Relaxed point defects in BiFeCl4 (C2/m)

Each is one defect in a periodic cell, named by the atoms that it adds and removes. Nearby atoms may have rearranged, and its site needn't be the most stable one. Unless it was free, the lattice is the bulk crystal's, which may come from another functional.

One Bi vacancy (Bi11Cl48Fe12, net moment 0.1 μB), relaxed in r2SCAN:
71
Lattice="3.5826 7.7457 -6.8925 -9.4285 5.7506 -6.9499 0.1767 22.7511 -0.4436" pbc="T T T"
Bi -4.34 32.675 -13.205
Bi -4.678 17.02 -12.953
Bi -4.556 20.994 -12.972
Bi -4.55 24.885 -12.955
Bi -4.517 28.768 -12.971
Cl -5.424 12.216 -11.798
Cl -5.641 30.723 -11.591
Cl -6.062 15.407 -11.473
Cl -5.694 19.083 -11.467
Cl -5.739 22.957 -11.482
Cl -5.731 26.815 -11.497
Cl -0.653 22.921 -9.155
Cl -0.805 15.456 -9.066
Cl -0.746 19.163 -9.135
Cl -0.761 26.771 -9.072
Cl -0.903 30.553 -9.083
Cl -0.75 11.806 -9.033
Cl -3.733 10.113 -8.6
Cl -3.58 24.569 -8.452
Cl -3.669 20.95 -8.386
Cl -3.737 13.616 -8.322
Cl -3.732 17.264 -8.312
Cl -3.724 28.556 -8.29
Cl -6.392 26.3 -7.977
Fe -1.472 9.91 -7.79
Fe -1.343 17.262 -7.655
Fe -1.277 20.98 -7.728
Cl -6.647 22.757 -7.662
Fe -1.275 24.719 -7.735
Fe -1.325 28.591 -7.692
Cl -6.785 11.391 -7.578
Cl -6.744 15.227 -7.563
Cl -6.7 19.018 -7.569
Fe -1.396 13.56 -7.542
Cl -7.505 6.947 -7.319
Bi 3.034 7.99 -6.883
Fe -4.372 11.517 -6.83
Cl 1.091 17.276 -6.752
Cl 1.134 21.051 -6.785
Fe -4.2 22.758 -6.795
Cl 1.109 24.886 -6.791
Fe -4.295 26.437 -6.816
Cl 1.155 28.73 -6.806
Fe -4.342 15.285 -6.652
Fe -4.287 19.036 -6.698
Cl 0.961 13.597 -6.558
Cl 0.744 9.771 -6.547
Cl -1.822 22.731 -6.098
Cl -1.992 26.43 -6.072
Cl -2.045 11.541 -6.016
Cl -1.957 15.335 -5.96
Cl -1.879 19.036 -6.045
Fe -4.286 7.165 -5.888
Cl -4.918 9.316 -5.51
Cl -2.015 7.232 -5.373
Cl -4.911 13.261 -5.293
Cl -4.78 20.857 -5.294
Cl -4.767 24.518 -5.337
Cl -4.864 17.1 -5.237
Cl -5.327 5.434 -4.892
Cl 0.141 17.158 -2.884
Cl -0.526 24.375 -2.943
Cl 0.09 9.431 -2.819
Cl 0.15 13.318 -2.842
Cl 0.027 5.552 -2.734
Cl 0.128 21.247 -2.478
Bi -1.053 11.395 -1.353
Bi -1.018 15.263 -1.373
Bi -1.029 19.135 -1.362
Bi -1.113 7.532 -1.311
Bi -1.329 3.75 -1.169
